Relaxed structures from a DFT study of a Si dangling bond (backed by two Si and one O) near the interface of HfO2/SiO2 on Si(001) (model 2)

They can include metastable forms and reference structures, such as a clean host or a free molecule. Learned potentials proposed many of the starting structures, and made any amorphous part.

A periodic cell (H3Hf33O130Si122, charge -1), relaxed in r2SCAN:
288
Lattice="10.8885 0 0 0 10.8885 0 -0.2638 -0.329 39.0348" pbc="T T T"
O 7.949 7.981 0.179
O 2.741 8.055 0.243
O 2.664 2.568 0.339
Si 7.353 1.625 0.636
Si 1.648 6.884 0.595
Si 9.021 9.17 0.552
Si 1.575 1.415 0.731
Si 8.972 3.433 0.718
Si 6.839 6.875 0.671
Si 3.842 9.178 0.735
Si 3.741 3.706 0.794
Si 10.773 8.015 1.731
Si 5.46 2.518 1.85
Si 8.025 5.232 1.905
Si 10.77 2.522 1.953
Si 2.67 10.717 2.033
Si 8.089 10.751 2.035
Si 2.615 5.303 2.067
Si 5.367 8.022 2.075
Si 9.459 6.631 3.199
Si 4.09 1.197 3.309
Si 1.204 3.932 3.342
Si 6.692 3.91 3.32
Si 1.217 9.329 3.26
Si 9.516 1.139 3.385
Si 4.021 6.62 3.401
Si 6.697 9.425 3.396
Si 2.66 2.565 4.635
Si 8.111 7.995 4.63
Si 8.094 2.544 4.66
Si 5.362 5.242 4.729
Si 10.759 5.304 4.679
Si 2.602 7.999 4.661
Si 10.839 10.667 4.724
Si 5.346 10.746 4.761
Si 1.323 1.181 6.019
Si 9.425 3.917 6.04
Si 1.263 6.639 6.037
Si 6.745 6.635 6.021
Si 6.74 1.214 6.066
Si 3.985 3.902 6.071
Si 9.446 9.329 6.06
Si 3.959 9.353 6.052
Si 10.824 2.544 7.364
Si 5.377 2.562 7.426
Si 2.622 5.283 7.406
Si 8.078 5.278 7.406
Si 5.353 7.982 7.378
Si 10.81 7.98 7.422
Si 2.633 10.718 7.425
Si 8.083 10.714 7.407
Si 9.458 1.198 8.748
Si 6.714 9.335 8.749
Si 4.017 1.181 8.757
Si 1.269 3.907 8.753
Si 6.732 3.935 8.794
Si 3.99 6.643 8.775
Si 9.443 6.621 8.77
Si 1.268 9.353 8.787
Si 2.655 2.553 10.088
Si 8.138 2.585 10.135
Si 10.784 5.25 10.123
Si 5.353 5.289 10.143
Si 8.085 7.986 10.121
Si 5.363 10.696 10.105
Si 10.76 10.691 10.124
Si 2.639 8.008 10.163
Si 1.266 1.186 11.391
Si 6.771 1.163 11.404
Si 4.01 3.894 11.482
Si 1.222 6.626 11.473
Si 6.735 6.642 11.502
Si 9.402 9.337 11.53
Si 4.016 9.382 11.527
Si 9.479 3.933 11.581
Si 0.001 2.494 12.848
Si 5.438 2.492 12.758
Si 2.602 5.268 12.789
Si 2.56 10.749 12.796
Si 8.05 5.295 12.932
Si 5.432 8.042 12.875
Si 10.766 7.97 12.889
Si 8.071 10.766 12.867
Si 3.959 1.252 14.091
Si 4.003 6.634 14.082
Si 9.585 1.087 14.198
Si 6.732 3.798 14.234
Si 1.367 3.853 14.239
Si 1.178 9.439 14.177
Si 6.683 9.492 14.325
Si 9.345 6.702 14.361
Si 4.962 4.9 15.305
Si 2.782 8.194 15.324
Si 3.389 3.123 15.424
Si 10.521 4.927 15.382
Si 8.4 2.616 15.507
Si 4.874 10.537 15.535
Si 8.307 8.488 15.71
Si 10.771 10.639 15.805
O 9.41 3.848 15.895
O 3.879 9.283 15.893
O 9.534 9.474 16.078
O 2.126 7.421 16.613
H 5.262 5.251 16.725
O 0.387 5.346 16.751
O 8.014 1.9 16.934
O 5.05 0.388 16.999
O 3.807 2.723 16.999
O 7.545 8.304 17.191
Si 1.183 6.489 17.498
Si 4.644 1.679 17.901
O 0.05 7.425 18.179
Si 7.598 1.452 18.425
O 7.578 10.701 18.528
O 6.073 2.045 18.625
O 2.097 5.644 18.555
Si 7.573 9.091 18.606
O 3.579 1.491 19.149
O 3.9 7.424 19.101
O 4.156 9.955 19.424
O 8.634 2.033 19.547
O 6.33 8.535 19.534
O 8.865 8.56 19.467
Si 10.361 7.92 19.58
Si 3.054 6.184 19.713
Si 4.757 8.541 19.89
Si 3.631 0.337 20.239
O 4.141 5.142 20.267
O 0.561 8.802 20.325
O 10.002 6.593 20.518
O 10.482 3.778 20.595
O 6.751 5.813 20.733
Si 9.644 2.374 20.791
O 2.021 6.586 20.932
O 2.231 -0.118 20.977
O 10.719 1.122 20.983
Si 5.405 5.11 21.272
O 4.58 0.702 21.487
O 4.257 8.37 21.45
Hf 8.254 6.756 21.589
O 5.59 3.565 21.673
Hf 1.959 8.524 21.725
Hf 0.228 5.259 21.802
O 6.996 10.502 21.765
Si 1.004 0.547 21.922
O 8.792 2.42 22.188
O 9.108 8.677 22.262
Si 5.68 0.241 22.531
O 6.816 7.962 22.614
O 9.147 5.486 22.721
Si 7.689 9.36 22.696
O 0.678 10.032 22.721
O 5.072 5.752 22.794
O 1.623 1.623 22.914
O 0.568 7.364 22.985
O -0.037 3.8 23.126
O 2.046 5.028 23.129
O 6.058 1.51 23.485
O 2.913 8.206 23.543
Hf 5.394 3.566 23.607
Hf 4.916 7.734 23.607
O 5.36 9.995 23.682
Hf 9.091 3.316 23.916
Hf 10.383 8.853 24.031
Hf 1.604 3.213 24.128
O 8.064 10.005 24.138
O 3.679 2.819 24.315
O 7.19 3.996 24.279
Hf 1.964 6.563 24.468
O 8.961 7.709 24.978
Hf 6.663 0.391 25.243
O -0.139 2.408 25.207
O 3.821 6.541 25.175
O 8.257 1.857 25.272
O 6.145 7.524 25.268
O 0.671 5.228 25.381
O 0.055 10.246 25.434
O 0.664 7.827 25.628
O 5.217 4.373 25.863
O 9.097 4.486 25.913
Hf 9.98 6.338 26.129
O 5.828 1.951 26.183
O 2.037 3.318 26.152
Hf 9.803 0.832 26.292
Hf 3.923 2.741 26.411
Hf 7.171 3.601 26.398
Hf 7.526 8.561 26.409
O 5.693 10.035 26.449
O 8.205 10.495 26.577
Hf 5.174 6.301 26.748
Hf 0.218 3.706 27.026
O 3.102 8.781 27.231
Hf 1.202 9.418 27.155
O 3.337 0.964 27.261
O 6.847 5.236 27.531
O 8.974 7.558 27.479
O 9.731 2.321 27.688
O 6.293 7.774 27.822
O 0.078 0.058 27.89
O -0.186 5.539 27.879
Hf 4.491 10.125 28.136
O 7.25 2.8 28.308
O 3.869 3.497 28.319
O 3.839 6.202 28.25
O 1.11 2.732 28.541
O 0.75 8.006 28.48
O 6.468 10.124 29.074
Hf 2.892 1.883 29.17
O 2.332 10.04 29.206
Hf 9.931 7.114 29.296
Hf 2.726 7.717 29.273
O 4.609 0.841 29.441
Hf 10.517 1.375 29.449
Hf 7.169 4.494 29.518
Hf 6.607 1.274 29.57
O 4.468 8.607 29.644
O 8.618 0.767 29.652
O 8.873 5.44 29.756
Hf 6.419 8.129 29.853
Hf 4.134 4.781 30
O 5.936 6.039 29.991
O 8.557 8.426 30.071
O 5.649 3.202 30.255
O 1.508 1.247 30.493
O 2.716 6.035 30.526
O 2.902 3.274 30.811
O 10.508 10.468 30.8
O 10.494 2.835 31.048
O -0.159 6.427 31.005
O 1.819 8.219 31.096
Hf 1.64 10.188 31.189
Hf 8.528 10.306 31.243
O 7.849 3.791 31.364
O 6.994 1.102 31.512
Hf 9.699 4.705 31.574
O 6.782 9.177 31.663
Hf 1.389 2.72 32.026
O 4.952 4.757 32.134
O 3.391 10.374 32.062
Hf 6.133 2.878 32.308
Hf 1.549 6.522 32.262
O 0.802 4.576 32.493
O 5.343 7.448 32.625
O 1.14 0.735 32.91
O 4.655 1.642 32.862
Si 6.183 8.749 33.121
Si 4.74 6.016 33.169
O 8.861 10.343 33.216
Si 4.198 0.157 33.276
O 9.005 5.374 33.281
O 3.171 6.226 33.381
O 0.571 7.598 33.595
O 5.342 9.984 33.74
O 7.404 8.429 34.149
O 6.565 3.327 34.17
Si 1.678 0.922 34.428
O 1.598 2.62 34.38
O 5.625 5.772 34.488
O 3.168 0.35 34.557
Si 8.549 9.535 34.59
Si 9.245 5.143 34.852
O 10.196 3.813 35
Si 0.034 7.645 35.102
Si 6.4 4.543 35.201
O 9.912 8.909 35.224
Si 0.808 3.569 35.528
O 10.031 6.365 35.526
O 0.762 0.397 35.635
O 7.881 4.971 35.688
O 1.633 4.91 35.752
O 7.898 10.397 35.815
O 1.331 7.547 36.108
O 5.483 4.25 36.496
Si 1.935 6.171 36.748
O 0.743 2.662 36.862
O 3.554 6.183 36.92
Si 0.236 1.122 37.001
O 9.525 1.077 37.084
Si 8.349 -0.025 37.295
Si 4.684 5.182 37.547
O 7.121 0.676 38.109
O 1.152 5.874 38.149
O 8.99 9.638 38.166
O 0.86 0.444 38.318
H 9.08 3.487 38.364
O 5.764 6.052 38.376
O 3.922 4.114 38.462
H 4.208 9.441 38.559

A periodic cell (H3Hf33O130Si122, charge -1), relaxed in r2SCAN:
288
Lattice="10.8885 0 0 0 10.8885 0 -0.2638 -0.329 39.0348" pbc="T T T"
O 7.949 7.981 0.172
O 2.745 8.056 0.228
O 2.664 2.568 0.33
Si 9.021 9.17 0.547
Si 7.35 1.625 0.628
Si 1.652 6.886 0.583
Si 1.573 1.418 0.731
Si 8.971 3.432 0.71
Si 6.841 6.876 0.669
Si 3.845 9.179 0.725
Si 3.742 3.705 0.787
Si 10.777 8.014 1.72
Si 5.46 2.519 1.845
Si 10.769 2.526 1.949
Si 8.028 5.232 1.898
Si 2.672 10.718 2.025
Si 8.089 10.753 2.026
Si 2.617 5.306 2.057
Si 5.367 8.026 2.07
Si 9.464 6.632 3.19
Si 1.22 9.327 3.249
Si 4.091 1.196 3.303
Si 1.206 3.936 3.335
Si 6.694 3.911 3.314
Si 9.515 1.141 3.377
Si 4.023 6.622 3.393
Si 6.699 9.429 3.389
Si 2.661 2.566 4.627
Si 8.117 7.998 4.617
Si 8.096 2.547 4.655
Si 5.366 5.245 4.721
Si 10.762 5.307 4.675
Si 2.605 8 4.656
Si 10.838 10.665 4.709
Si 5.349 10.748 4.757
Si 1.319 1.177 6.003
Si 9.428 3.92 6.035
Si 1.267 6.64 6.033
Si 6.753 6.64 6.009
Si 3.964 9.353 6.047
Si 6.742 1.217 6.062
Si 3.989 3.904 6.061
Si 9.45 9.332 6.053
Si 10.828 2.538 7.351
Si 5.379 2.567 7.421
Si 2.63 5.284 7.401
Si 8.081 5.286 7.4
Si 5.363 7.982 7.37
Si 10.813 7.983 7.416
Si 2.628 10.719 7.41
Si 8.087 10.717 7.402
Si 4.008 1.184 8.739
Si 9.461 1.201 8.743
Si 1.274 3.899 8.736
Si 6.723 9.335 8.743
Si 6.735 3.944 8.788
Si 4.003 6.643 8.767
Si 9.445 6.628 8.765
Si 1.276 9.351 8.779
Si 2.665 2.56 10.086
Si 8.134 2.591 10.121
Si 10.794 5.242 10.091
Si 5.363 5.296 10.148
Si 2.649 7.999 10.143
Si 8.102 8.002 10.125
Si 5.35 10.697 10.07
Si 10.758 10.682 10.112
Si 1.268 1.18 11.373
Si 6.734 1.177 11.361
Si 1.238 6.601 11.436
Si 4.019 3.902 11.49
Si 6.748 6.655 11.509
Si 4.026 9.378 11.504
Si 9.483 3.947 11.557
Si 9.415 9.353 11.557
Si 0.025 2.526 12.812
Si 5.447 2.5 12.751
Si 2.607 5.275 12.777
Si 2.601 10.77 12.772
Si 8.032 10.775 12.836
Si 8.078 5.313 12.938
Si 10.77 7.954 12.885
Si 5.44 8.06 12.883
Si 9.457 1.233 14.114
Si 3.976 1.26 14.104
Si 4.022 6.628 14.088
Si 1.333 9.318 14.111
Si 6.742 3.819 14.235
Si 1.378 3.857 14.235
Si 6.702 9.51 14.341
Si 9.365 6.731 14.383
Si 10.178 10.064 14.827
Si 4.975 4.902 15.306
Si 3.396 3.133 15.421
Si 10.534 4.937 15.383
Si 2.872 8.164 15.398
Si 4.896 10.548 15.55
Si 8.378 2.691 15.563
Si 8.288 8.477 15.745
O 9.43 3.875 15.971
O 3.92 9.29 15.968
O 9.526 9.486 16.262
H 5.291 5.266 16.719
O 0.459 5.355 16.722
O 2.153 7.462 16.685
O 5.072 0.418 17.007
O 8.026 1.908 16.959
O 3.787 2.73 17.009
O 7.5 8.313 17.223
Si 1.204 6.488 17.525
Si 4.645 1.701 17.909
O 0.041 7.385 18.206
Si 7.59 1.468 18.451
O 6.07 2.079 18.638
O 2.11 5.642 18.585
Si 7.568 9.106 18.631
O 7.559 10.72 18.558
O 3.912 7.427 19.137
O 3.582 1.493 19.159
O 4.159 9.958 19.446
O 8.882 8.592 19.46
O 8.634 2.048 19.567
Si 10.357 7.92 19.596
O 6.341 8.547 19.582
Si 3.062 6.189 19.745
Si 4.765 8.548 19.924
Si 3.636 0.344 20.256
O 4.146 5.146 20.3
O 0.574 8.797 20.325
O 10.477 3.802 20.607
O 9.988 6.606 20.553
Si 9.643 2.397 20.811
O 6.759 5.819 20.766
O 2.228 -0.104 20.986
O 10.722 1.146 20.996
O 2.022 6.592 20.96
Si 5.411 5.118 21.302
O 4.578 0.71 21.508
O 4.262 8.383 21.483
Hf 8.256 6.751 21.643
O 5.591 3.572 21.701
Hf 0.238 5.272 21.824
Hf 1.953 8.536 21.75
O 6.993 10.508 21.755
Si 1.005 0.563 21.935
O 8.791 2.444 22.206
O 9.117 8.673 22.256
Si 5.693 0.254 22.54
O 6.829 7.984 22.65
Si 7.711 9.383 22.689
O 0.671 10.045 22.726
O 9.162 5.486 22.775
O 5.08 5.766 22.82
O 1.63 1.629 22.932
O 0.567 7.385 23.009
O -0.02 3.794 23.125
O 2.051 5.046 23.155
O 6.081 1.522 23.49
Hf 5.399 3.559 23.635
Hf 4.923 7.738 23.63
O 2.92 8.225 23.569
O 5.395 10.015 23.707
Hf 9.104 3.344 23.933
Hf 1.617 3.225 24.143
Hf 10.368 8.885 24.056
O 8.137 10.069 24.096
O 3.682 2.803 24.327
O 7.195 4.01 24.299
Hf 1.961 6.584 24.491
O 8.954 7.745 25.012
Hf 6.685 0.386 25.242
O -0.129 2.43 25.225
O 3.825 6.546 25.188
O 8.264 1.873 25.283
O 6.152 7.516 25.297
O 0.662 5.249 25.392
O 0.08 10.278 25.442
O 0.661 7.854 25.654
O 5.213 4.349 25.884
O 9.102 4.5 25.937
Hf 9.973 6.357 26.147
O 5.837 1.931 26.192
O 2.05 3.346 26.163
Hf 9.806 0.847 26.297
Hf 3.915 2.692 26.433
Hf 7.174 3.594 26.411
Hf 7.492 8.558 26.473
O 5.717 10.015 26.456
O 8.216 10.488 26.566
Hf 5.171 6.271 26.758
Hf 0.228 3.723 27.04
O 3.307 0.894 27.203
Hf 1.218 9.459 27.167
O 3.096 8.733 27.29
O 6.854 5.232 27.54
O 8.953 7.552 27.511
O 9.727 2.34 27.695
O 0.055 0.064 27.901
O -0.161 5.569 27.895
O 6.245 7.759 27.866
Hf 4.512 10.081 28.147
O 3.819 6.12 28.24
O 7.255 2.798 28.32
O 3.848 3.391 28.342
O 1.112 2.705 28.536
O 0.752 8.068 28.515
O 6.458 10.078 29.104
Hf 2.829 1.73 29.157
Hf 2.728 7.623 29.244
O 2.362 10.229 29.192
Hf 9.925 7.133 29.312
O 4.638 0.84 29.379
Hf 10.481 1.382 29.455
Hf 7.165 4.492 29.532
O 8.606 0.724 29.624
Hf 6.611 1.266 29.566
O 4.42 8.574 29.667
O 8.871 5.447 29.759
Hf 6.373 8.087 29.917
Hf 4.102 4.67 30.002
O 5.897 5.996 29.998
O 8.514 8.388 30.108
O 5.664 3.168 30.267
O 1.425 1.244 30.524
O 2.686 5.962 30.502
O 2.901 3.176 30.826
O 10.489 10.419 30.794
O -0.165 6.45 31.017
O 10.459 2.845 31.05
O 1.864 8.211 31.055
Hf 1.624 10.181 31.184
Hf 8.51 10.285 31.24
O 7.846 3.807 31.38
O 7.023 1.098 31.503
Hf 9.694 4.721 31.579
O 6.746 9.205 31.679
Hf 1.359 2.706 32.033
O 3.377 10.411 32.046
O 4.932 4.699 32.144
Hf 1.558 6.526 32.245
Hf 6.152 2.854 32.325
O 0.805 4.582 32.48
O 5.406 7.389 32.559
O 1.111 0.711 32.916
O 4.726 1.589 32.921
Si 4.753 5.987 33.144
Si 6.177 8.714 33.127
O 8.849 10.331 33.212
Si 4.189 0.125 33.295
O 9.005 5.397 33.283
O 3.193 6.253 33.349
O 0.592 7.614 33.581
O 5.27 9.888 33.766
O 7.405 8.412 34.148
O 6.601 3.334 34.175
Si 1.656 0.907 34.429
O 1.581 2.607 34.372
O 5.626 5.766 34.474
O 3.144 0.332 34.559
Si 8.548 9.525 34.587
Si 9.25 5.156 34.851
O 10.192 3.819 34.989
Si 0.052 7.651 35.089
Si 6.414 4.55 35.201
O 9.918 8.905 35.212
Si 0.802 3.568 35.521
O 10.055 6.368 35.518
O 0.744 0.391 35.641
O 1.638 4.904 35.739
O 7.887 5 35.692
O 7.894 10.385 35.81
O 1.35 7.548 36.092
O 5.495 4.252 36.491
Si 1.943 6.168 36.736
O 0.732 2.663 36.855
O 3.561 6.176 36.907
Si 0.222 1.125 37.004
O 9.51 1.08 37.08
Si 8.341 -0.029 37.291
Si 4.689 5.179 37.543
O 7.11 0.671 38.102
O 1.157 5.874 38.136
O 8.988 9.637 38.158
O 0.847 0.449 38.319
H 9.082 3.489 38.357
O 5.763 6.052 38.374
O 3.925 4.108 38.452
H 4.212 9.443 38.551

A periodic cell (H3Hf33O130Si122, charge -1), relaxed in r2SCAN:
288
Lattice="10.8885 0 0 0 10.8885 0 -0.2638 -0.329 39.0348" pbc="T T T"
O 2.746 8.048 0.231
O 7.953 7.976 0.171
O 2.668 2.562 0.332
Si 9.024 9.165 0.547
Si 7.355 1.622 0.63
Si 1.653 6.878 0.589
Si 1.578 1.41 0.729
Si 8.976 3.428 0.711
Si 6.844 6.871 0.667
Si 3.846 9.172 0.726
Si 3.744 3.7 0.791
Si 10.779 8.009 1.721
Si 5.463 2.514 1.845
Si 10.773 2.518 1.947
Si 8.031 5.227 1.898
Si 2.675 10.711 2.026
Si 8.091 10.748 2.026
Si 2.619 5.299 2.062
Si 5.37 8.019 2.068
Si 9.467 6.626 3.19
Si 1.222 9.321 3.249
Si 4.094 1.19 3.302
Si 1.207 3.927 3.336
Si 6.698 3.905 3.313
Si 9.518 1.134 3.376
Si 4.026 6.615 3.394
Si 6.701 9.422 3.387
Si 2.664 2.559 4.627
Si 8.119 7.992 4.617
Si 8.099 2.54 4.654
Si 5.369 5.239 4.721
Si 10.764 5.299 4.674
Si 2.607 7.994 4.655
Si 10.84 10.658 4.709
Si 5.351 10.741 4.755
Si 1.322 1.17 6.003
Si 9.429 3.913 6.034
Si 1.269 6.633 6.031
Si 6.755 6.633 6.008
Si 3.966 9.346 6.046
Si 6.745 1.21 6.06
Si 3.991 3.897 6.06
Si 9.452 9.325 6.052
Si 10.829 2.531 7.35
Si 5.381 2.56 7.418
Si 2.631 5.277 7.399
Si 8.082 5.279 7.398
Si 5.365 7.975 7.368
Si 10.815 7.976 7.414
Si 2.63 10.712 7.409
Si 8.089 10.71 7.4
Si 4.01 1.177 8.736
Si 9.463 1.193 8.741
Si 1.276 3.892 8.734
Si 6.725 9.327 8.74
Si 6.737 3.937 8.785
Si 4.005 6.636 8.764
Si 9.447 6.62 8.763
Si 1.278 9.343 8.777
Si 2.667 2.553 10.083
Si 8.135 2.583 10.118
Si 10.795 5.234 10.089
Si 5.364 5.288 10.144
Si 2.651 7.99 10.141
Si 8.104 7.994 10.122
Si 5.351 10.69 10.068
Si 10.76 10.674 10.109
Si 1.269 1.172 11.369
Si 6.735 1.169 11.357
Si 1.239 6.593 11.433
Si 4.02 3.894 11.487
Si 6.749 6.647 11.504
Si 4.028 9.37 11.501
Si 9.484 3.938 11.554
Si 9.416 9.344 11.553
Si 5.448 2.491 12.746
Si 0.026 2.518 12.808
Si 2.608 5.266 12.773
Si 2.602 10.762 12.768
Si 8.033 10.766 12.832
Si 8.079 5.305 12.934
Si 10.771 7.946 12.881
Si 5.442 8.052 12.879
Si 9.458 1.223 14.109
Si 3.977 1.251 14.099
Si 4.024 6.619 14.082
Si 1.333 9.31 14.106
Si 1.379 3.848 14.23
Si 6.742 3.81 14.231
Si 6.704 9.501 14.337
Si 9.366 6.722 14.378
Si 10.179 10.055 14.824
Si 4.976 4.894 15.301
Si 3.398 3.125 15.416
Si 10.532 4.926 15.376
Si 2.874 8.155 15.391
Si 4.897 10.538 15.543
Si 8.378 2.68 15.557
Si 8.29 8.467 15.739
O 9.429 3.864 15.965
O 3.921 9.281 15.964
O 9.528 9.476 16.259
O 0.454 5.344 16.717
H 5.293 5.259 16.715
O 2.154 7.448 16.675
O 5.074 0.409 17
O 8.026 1.895 16.953
O 3.791 2.722 17.003
O 7.503 8.3 17.217
Si 1.203 6.478 17.515
Si 4.647 1.691 17.902
O 0.042 7.38 18.194
Si 7.591 1.454 18.444
O 6.072 2.066 18.634
O 2.108 5.628 18.574
Si 7.567 9.092 18.625
O 7.562 10.706 18.552
O 3.582 1.483 19.149
O 3.912 7.412 19.12
O 4.152 9.945 19.43
O 8.875 8.569 19.463
O 8.636 2.033 19.559
Si 10.359 7.908 19.586
O 6.336 8.537 19.574
Si 3.063 6.174 19.732
Si 4.76 8.536 19.909
Si 3.636 0.331 20.244
O 4.148 5.132 20.285
O 0.572 8.789 20.317
O 9.994 6.593 20.541
O 10.478 3.783 20.599
Si 9.644 2.379 20.804
O 6.76 5.805 20.751
O 2.025 6.579 20.946
O 2.231 -0.117 20.978
O 10.725 1.129 20.99
Si 5.413 5.104 21.288
O 4.583 0.695 21.492
O 4.253 8.371 21.466
Hf 8.256 6.743 21.623
O 5.596 3.558 21.688
Hf 1.958 8.52 21.735
Hf 0.235 5.256 21.815
O 6.998 10.497 21.768
Si 1.008 0.547 21.928
O 8.791 2.422 22.199
O 9.11 8.669 22.265
Si 5.684 0.236 22.538
O 6.819 7.961 22.631
Si 7.694 9.359 22.7
O 0.676 10.028 22.72
O 9.158 5.474 22.753
O 5.077 5.749 22.807
O 1.633 1.613 22.926
O 0.568 7.363 22.993
O -0.025 3.781 23.12
O 2.049 5.026 23.141
O 6.064 1.505 23.49
Hf 5.4 3.558 23.621
Hf 4.917 7.731 23.62
O 2.913 8.205 23.554
O 5.368 9.992 23.691
Hf 9.101 3.321 23.926
Hf 10.382 8.855 24.042
Hf 1.611 3.209 24.136
O 8.082 10.015 24.133
O 3.682 2.809 24.323
O 7.196 3.993 24.288
Hf 1.965 6.563 24.479
O 8.96 7.713 24.988
Hf 6.674 0.387 25.248
O -0.132 2.409 25.215
O 3.823 6.538 25.184
O 8.264 1.856 25.279
O 6.146 7.52 25.28
O 0.667 5.226 25.382
O 0.065 10.248 25.438
O 0.663 7.826 25.636
O 5.219 4.366 25.87
O 9.1 4.483 25.924
Hf 9.98 6.337 26.137
O 5.832 1.946 26.184
O 2.045 3.325 26.159
Hf 9.809 0.83 26.298
Hf 3.925 2.731 26.42
Hf 7.175 3.597 26.406
Hf 7.522 8.558 26.427
O 5.703 10.029 26.455
O 8.213 10.489 26.579
Hf 5.175 6.293 26.756
Hf 0.223 3.706 27.033
O 3.107 8.769 27.239
Hf 1.21 9.419 27.164
O 3.338 0.954 27.261
O 6.85 5.231 27.538
O 8.971 7.551 27.489
O 9.736 2.32 27.694
O 6.287 7.768 27.835
O 0.081 0.056 27.895
O -0.18 5.539 27.885
Hf 4.498 10.114 28.143
O 7.253 2.794 28.312
O 3.873 3.483 28.328
O 3.839 6.19 28.256
O 1.115 2.726 28.546
O 0.752 8.007 28.487
O 6.471 10.113 29.081
Hf 2.892 1.866 29.174
O 2.336 10.044 29.207
Hf 9.934 7.111 29.304
Hf 2.729 7.704 29.276
O 4.615 0.833 29.441
Hf 10.517 1.371 29.454
Hf 7.172 4.487 29.525
Hf 6.611 1.267 29.575
O 8.621 0.759 29.652
O 4.466 8.599 29.653
O 8.877 5.434 29.76
Hf 6.416 8.117 29.87
Hf 4.135 4.766 30.007
O 5.936 6.028 29.998
O 8.556 8.416 30.081
O 5.655 3.192 30.261
O 1.506 1.24 30.498
O 2.717 6.024 30.528
O 2.906 3.259 30.818
O 10.51 10.458 30.799
O -0.155 6.423 31.01
O 10.495 2.829 31.053
O 1.826 8.212 31.097
Hf 1.641 10.181 31.193
Hf 8.53 10.299 31.246
O 7.854 3.786 31.369
O 7.002 1.095 31.515
Hf 9.703 4.7 31.579
O 6.781 9.178 31.669
Hf 1.39 2.712 32.032
O 4.953 4.745 32.139
O 3.394 10.373 32.062
Hf 6.139 2.869 32.315
Hf 1.554 6.516 32.266
O 0.807 4.571 32.495
O 5.357 7.435 32.617
O 1.14 0.724 32.911
O 4.668 1.63 32.873
Si 6.188 8.739 33.125
Si 4.747 6.008 33.169
O 8.867 10.335 33.216
Si 4.2 0.147 33.281
O 9.009 5.373 33.283
O 3.179 6.227 33.381
O 0.575 7.596 33.595
O 5.336 9.966 33.747
O 7.41 8.421 34.15
O 6.576 3.323 34.173
Si 1.678 0.913 34.43
O 1.599 2.611 34.377
O 5.633 5.767 34.487
O 3.167 0.341 34.559
Si 8.554 9.529 34.591
Si 9.251 5.139 34.854
O 10.2 3.808 34.997
Si 0.041 7.641 35.103
Si 6.407 4.538 35.204
O 9.917 8.903 35.225
Si 0.812 3.564 35.526
O 10.038 6.36 35.527
O 0.761 0.39 35.635
O 1.639 4.904 35.745
O 7.887 4.968 35.692
O 7.901 10.393 35.811
O 1.339 7.542 36.105
O 5.488 4.242 36.494
Si 1.942 6.165 36.744
O 0.746 2.656 36.859
O 3.561 6.176 36.913
Si 0.237 1.118 37.001
O 9.525 1.075 37.08
Si 8.35 -0.028 37.292
Si 4.689 5.176 37.545
O 7.12 0.673 38.102
O 1.158 5.864 38.143
O 8.992 9.635 38.16
O 0.86 0.438 38.316
H 9.085 3.482 38.357
O 5.769 6.047 38.372
O 3.924 4.109 38.458
H 4.21 9.436 38.55
